Relaxed surfaces of CdBeSe2 (Pna21)

Miller indices refer to the conventional cell with roughly a = 6.9 Å, b = 8.0 Å, c = 6.5 Å. A slab's termination, or an adsorbate's site, needn't be the most stable one. Unless it was free, the lattice is the bulk crystal's, which may come from another functional.

A (110) slab (16 Be, 16 Cd and 32 Se atoms), relaxed in r2SCAN:
64
Lattice="6.5239 0 0 0 21.0307 0 0 0 25.307" pbc="T T F"
Se 2.198 17.924 7.139
Se 5.442 16.197 7.568
Be 0.164 17.93 7.814
Se 2.196 1.004 8.112
Se 2.169 11.422 8.113
Be 3.393 16.503 8.174
Se 5.936 9.107 8.644
Cd 3.123 19.713 8.846
Se 5.837 19.703 8.789
Be 0.337 0.59 8.988
Be 0.259 11.041 8.999
Cd 3.466 9.505 9.255
Se 2.718 4.992 9.704
Cd 6.455 15.141 9.738
Se 2.585 15.425 9.89
Cd 3.145 2.409 10.111
Cd 3.188 12.829 10.069
Se 5.821 2.024 10.285
Cd 0.32 4.435 10.334
Se 5.851 12.586 10.275
Cd 6.478 8.415 11.121
Cd 6.492 18.872 11.287
Se 2.601 8.276 11.425
Se 2.615 18.835 11.374
Be 3.21 6.056 11.567
Be 3.212 16.679 11.672
Se 5.48 6.054 11.842
Se 5.464 16.512 11.816
Se 2.2 11.796 12.349
Se 2.209 1.291 12.385
Be 6.477 1.501 12.403
Be 6.462 12.034 12.403
Be 3.215 9.881 12.904
Se 5.471 10.091 12.922
Be 3.201 20.379 12.904
Se 5.462 20.617 12.958
Se 2.218 5.328 13.465
Se 2.202 15.901 13.491
Be 6.474 15.734 13.635
Be 6.472 5.327 13.74
Se 5.863 3.106 13.882
Se 5.877 13.578 13.933
Cd 3.23 13.541 14.02
Cd 3.216 2.967 14.186
Cd 3.582 6.947 14.973
Se 2.559 9.358 15.022
Se 2.589 19.827 15.031
Cd 6.407 8.973 15.196
Cd 6.45 19.584 15.238
Se 5.847 16.987 15.417
Se 5.98 6.39 15.603
Cd 3.193 17.272 15.569
Cd 0.204 1.877 16.052
Be 3.521 0.341 16.308
Be 3.598 10.793 16.319
Se 2.575 12.71 16.518
Cd 6.385 12.7 16.461
Se 2.674 2.275 16.663
Be 0.131 15.91 17.133
Se 5.458 10.379 17.195
Se 5.431 20.991 17.194
Be 3.426 14.483 17.493
Se 2.18 16.215 17.739
Se 5.46 14.489 18.168
